Relaxed structures: R-3m RbTbS2(0001) on Fm-3m NaH(100)

8 cells of RbTbS2(0001) on 10 of NaH(100), with [1-100] along [011]; the film is strained by +3.6% and −4.3% in the plane and +0.4% along its normal. The learned potential PET-MAD placed the film on the substrate, for up to three pairs of terminations. DFT then relaxed up to 6 Å on each side of the interface, with the rest of the substrate held and the rest of the film rigid, and the same atoms of each slab alone.

The interface (80 H, 80 Na, 24 Rb, 48 S and 24 Tb atoms), relaxed in r2SCAN+rVV10:
256
Lattice="6.7302 0 0 0 16.8256 0 0 0 56" pbc="T T F"
H 3.363 0.004 7.238
H 6.728 0.004 7.238
H 3.363 3.369 7.238
H 6.728 3.369 7.238
H 3.363 6.734 7.238
H 6.728 6.734 7.238
H 3.363 10.099 7.238
H 6.728 10.099 7.238
H 3.363 13.464 7.238
H 6.728 13.464 7.238
Na 1.685 1.683 7.259
Na 5.05 1.683 7.259
Na 1.685 5.048 7.259
Na 5.05 5.048 7.259
Na 1.685 8.413 7.259
Na 5.05 8.413 7.259
Na 1.685 11.778 7.259
Na 5.05 11.778 7.259
Na 1.685 15.143 7.259
Na 5.05 15.143 7.259
Na 0.01 0.007 9.627
Na 3.375 0.007 9.627
H 1.685 1.69 9.633
H 5.051 1.69 9.633
Na 0.01 3.372 9.627
Na 3.375 3.372 9.627
H 1.685 5.055 9.633
H 5.051 5.055 9.633
Na 0.01 6.737 9.627
Na 3.375 6.737 9.627
H 1.685 8.42 9.633
H 5.051 8.42 9.633
Na 0.01 10.102 9.627
Na 3.375 10.102 9.627
H 1.685 11.785 9.633
H 5.051 11.785 9.633
Na 0.01 13.467 9.627
Na 3.375 13.467 9.627
H 1.685 15.15 9.633
H 5.051 15.15 9.633
H 0 0 12.002
H 3.365 0 12.002
Na 1.683 1.683 12.002
Na 5.048 1.683 12.002
H 0 3.365 12.002
H 3.365 3.365 12.002
Na 1.683 5.048 12.002
Na 5.048 5.048 12.002
H 0 6.73 12.002
H 3.365 6.73 12.002
Na 1.683 8.413 12.002
Na 5.048 8.413 12.002
H 0 10.095 12.002
H 3.365 10.095 12.002
Na 1.683 11.778 12.002
Na 5.048 11.778 12.002
H 0 13.46 12.002
H 3.365 13.46 12.002
Na 1.683 15.143 12.002
Na 5.048 15.143 12.002
Na 0 0 14.381
Na 3.365 0 14.381
H 1.683 1.683 14.381
H 5.048 1.683 14.381
Na 0 3.365 14.381
Na 3.365 3.365 14.381
H 1.683 5.048 14.381
H 5.048 5.048 14.381
Na 0 6.73 14.381
Na 3.365 6.73 14.381
H 1.683 8.413 14.381
H 5.048 8.413 14.381
Na 0 10.095 14.381
Na 3.365 10.095 14.381
H 1.683 11.778 14.381
H 5.048 11.778 14.381
Na 0 13.46 14.381
Na 3.365 13.46 14.381
H 1.683 15.143 14.381
H 5.048 15.143 14.381
H 0 0 16.761
H 3.365 0 16.761
Na 1.683 1.683 16.761
Na 5.048 1.683 16.761
H 0 3.365 16.761
H 3.365 3.365 16.761
Na 1.683 5.048 16.761
Na 5.048 5.048 16.761
H 0 6.73 16.761
H 3.365 6.73 16.761
Na 1.683 8.413 16.761
Na 5.048 8.413 16.761
H 0 10.095 16.761
H 3.365 10.095 16.761
Na 1.683 11.778 16.761
Na 5.048 11.778 16.761
H 0 13.46 16.761
H 3.365 13.46 16.761
Na 1.683 15.143 16.761
Na 5.048 15.143 16.761
Na 0 0 19.14
Na 3.365 0 19.14
H 1.683 1.683 19.14
H 5.048 1.683 19.14
Na 0 3.365 19.14
Na 3.365 3.365 19.14
H 1.683 5.048 19.14
H 5.048 5.048 19.14
Na 0 6.73 19.14
Na 3.365 6.73 19.14
H 1.683 8.413 19.14
H 5.048 8.413 19.14
Na 0 10.095 19.14
Na 3.365 10.095 19.14
H 1.683 11.778 19.14
H 5.048 11.778 19.14
Na 0 13.46 19.14
Na 3.365 13.46 19.14
H 1.683 15.143 19.14
H 5.048 15.143 19.14
Na 1.632 1.687 21.527
Na 5.099 1.686 21.522
H 3.361 3.35 21.499
H 6.724 3.357 21.535
Na 5.086 5.04 21.545
H 3.359 6.73 21.508
Na 1.637 8.403 21.538
Na 5.085 8.402 21.536
H 3.363 10.107 21.484
Na 1.635 11.774 21.513
Na 5.1 11.774 21.505
H 0.005 13.458 21.535
H 3.366 13.464 21.451
Na 1.631 15.141 21.504
Na 5.109 15.141 21.494
H 0.003 16.821 21.544
H 3.365 16.815 21.462
Na 1.63 5.04 21.55
H 6.72 6.729 21.551
H 6.728 10.096 21.557
Na 3.394 13.485 23.633
Na 3.363 3.303 23.738
Na 3.378 10.159 23.706
Na 3.386 16.77 23.651
Na 3.354 6.74 23.761
H 4.999 1.645 23.95
H 5.009 11.805 23.915
H 1.736 15.132 23.948
H 5.022 15.131 23.897
H 1.716 1.653 23.966
H 1.697 5.033 23.964
H 4.983 5.028 23.977
H 1.707 8.425 23.952
H 4.987 8.431 23.957
H 1.729 11.799 23.953
Na 6.693 6.728 24.244
Na 6.719 10.101 24.162
Na 6.726 13.46 24.177
Na 6.725 16.806 24.174
Na 6.7 3.337 24.297
Rb 3.165 0.58 26.609
Rb 3.179 4.79 26.62
Rb 3.17 9 26.617
Rb 3.148 13.189 26.612
S 0.738 0.579 28.532
S 0.737 4.787 28.523
S 0.739 8.998 28.536
S 0.738 13.2 28.543
S 4.155 2.68 28.602
S 4.155 6.895 28.6
S 4.152 11.102 28.616
S 4.152 15.299 28.613
Tb 1.814 2.681 30.025
Tb 1.814 6.891 30.026
Tb 1.815 11.099 30.037
Tb 1.815 15.302 30.034
Tb 5.227 0.576 30.082
Tb 5.228 4.785 30.081
Tb 5.228 8.997 30.085
Tb 5.226 13.202 30.089
S 2.909 0.585 31.529
S 2.909 4.788 31.523
S 2.909 8.989 31.531
S 2.908 13.201 31.538
S 6.289 2.686 31.556
S 6.289 6.888 31.556
S 6.289 11.096 31.566
S 6.29 15.306 31.566
Rb 0.584 0.58 33.866
Rb 3.949 2.684 33.866
Rb 0.584 4.787 33.866
Rb 3.949 6.89 33.866
Rb 0.584 8.993 33.866
Rb 3.949 11.096 33.866
Rb 0.584 13.2 33.866
Rb 3.949 15.303 33.866
S 5.089 0.581 36.199
S 1.724 2.684 36.199
S 5.089 4.787 36.199
S 1.724 6.89 36.199
S 5.089 8.993 36.199
S 1.724 11.097 36.199
S 5.089 13.2 36.199
S 1.724 15.303 36.199
Tb 2.828 0.58 37.688
Tb 6.193 2.684 37.688
Tb 2.828 4.787 37.688
Tb 6.193 6.89 37.688
Tb 2.828 8.993 37.688
Tb 6.193 11.097 37.688
Tb 2.828 13.2 37.688
Tb 6.193 15.303 37.688
S 0.566 0.58 39.177
S 3.931 2.683 39.177
S 0.566 4.786 39.177
S 3.931 6.889 39.177
S 0.566 8.993 39.177
S 3.931 11.096 39.177
S 0.566 13.199 39.177
S 3.931 15.302 39.177
Rb 5.071 0.58 41.509
Rb 1.705 2.684 41.509
Rb 5.071 4.787 41.509
Rb 1.705 6.89 41.509
Rb 5.071 8.993 41.509
Rb 1.705 11.096 41.509
Rb 5.071 13.2 41.509
Rb 1.705 15.303 41.509
S 2.743 0.58 43.821
S 6.131 2.683 43.817
S 2.743 4.786 43.821
S 6.131 6.889 43.817
S 2.743 8.993 43.821
S 6.131 11.096 43.817
S 2.743 13.199 43.821
S 6.131 15.302 43.817
Tb 0.459 0.574 45.309
Tb 3.86 2.68 45.301
Tb 0.459 4.781 45.309
Tb 3.86 6.886 45.301
Tb 0.459 8.987 45.309
Tb 3.86 11.092 45.301
Tb 0.459 13.193 45.309
Tb 3.86 15.299 45.301
S 4.928 0.58 46.768
S 1.557 2.681 46.779
S 4.928 4.786 46.768
S 1.557 6.887 46.779
S 4.928 8.992 46.768
S 1.557 11.094 46.779
S 4.928 13.199 46.768
S 1.557 15.3 46.779
Rb 2.616 0.576 48.828
Rb 2.616 4.782 48.828
Rb 2.616 8.989 48.828
Rb 2.616 13.195 48.828

The strained slab of R-3m RbTbS2(0001) alone (24 Rb, 48 S and 24 Tb atoms), relaxed in r2SCAN+rVV10:
96
Lattice="6.7302 0 0 0 16.8256 0 0 0 35.84" pbc="T T F"
Rb 3.066 0.579 6.807
Rb 3.065 4.787 6.807
Rb 3.066 8.992 6.807
Rb 3.066 13.198 6.807
S 0.737 0.58 8.803
S 4.118 2.683 8.798
S 0.737 4.786 8.803
S 4.118 6.889 8.799
S 0.737 8.992 8.803
S 4.118 11.095 8.798
S 0.737 13.198 8.803
S 4.118 15.302 8.798
Tb 5.207 0.579 10.296
Tb 1.801 2.682 10.284
Tb 5.207 4.785 10.296
Tb 1.801 6.888 10.284
Tb 5.207 8.992 10.296
Tb 1.801 11.095 10.284
Tb 5.207 13.198 10.296
Tb 1.801 15.301 10.284
S 2.907 0.58 11.774
S 6.257 2.683 11.78
S 2.907 4.786 11.774
S 6.257 6.889 11.78
S 2.907 8.993 11.774
S 6.257 11.096 11.78
S 2.907 13.199 11.774
S 6.257 15.302 11.78
Rb 0.572 0.58 14.1
Rb 3.937 2.683 14.1
Rb 0.572 4.786 14.1
Rb 3.937 6.889 14.1
Rb 0.572 8.993 14.1
Rb 3.937 11.096 14.1
Rb 0.572 13.199 14.1
Rb 3.937 15.302 14.1
S 5.077 0.58 16.433
S 1.712 2.683 16.433
S 5.077 4.786 16.433
S 1.712 6.89 16.433
S 5.077 8.993 16.433
S 1.712 11.096 16.433
S 5.077 13.199 16.433
S 1.712 15.302 16.433
Tb 2.817 0.58 17.922
Tb 6.182 2.683 17.922
Tb 2.817 4.786 17.922
Tb 6.182 6.89 17.922
Tb 2.817 8.993 17.922
Tb 6.182 11.096 17.922
Tb 2.817 13.199 17.922
Tb 6.182 15.302 17.922
S 0.555 0.579 19.411
S 3.92 2.683 19.411
S 0.555 4.786 19.411
S 3.92 6.889 19.411
S 0.555 8.992 19.411
S 3.92 11.095 19.411
S 0.555 13.199 19.411
S 3.92 15.302 19.411
Rb 5.059 0.58 21.743
Rb 1.694 2.683 21.743
Rb 5.059 4.786 21.743
Rb 1.694 6.889 21.743
Rb 5.059 8.993 21.743
Rb 1.694 11.096 21.743
Rb 5.059 13.199 21.743
Rb 1.694 15.302 21.743
S 2.732 0.579 24.055
S 6.119 2.683 24.052
S 2.732 4.786 24.055
S 6.119 6.889 24.052
S 2.732 8.992 24.055
S 6.119 11.095 24.052
S 2.732 13.199 24.055
S 6.119 15.302 24.052
Tb 0.448 0.574 25.544
Tb 3.848 2.679 25.535
Tb 0.448 4.78 25.544
Tb 3.848 6.886 25.535
Tb 0.448 8.986 25.544
Tb 3.848 11.092 25.535
Tb 0.448 13.193 25.544
Tb 3.848 15.298 25.535
S 4.916 0.579 27.002
S 1.545 2.68 27.013
S 4.916 4.785 27.002
S 1.545 6.887 27.013
S 4.916 8.992 27.002
S 1.545 11.093 27.013
S 4.916 13.198 27.002
S 1.545 15.3 27.013
Rb 2.604 0.575 29.062
Rb 2.604 4.782 29.062
Rb 2.604 8.988 29.062
Rb 2.604 13.195 29.062
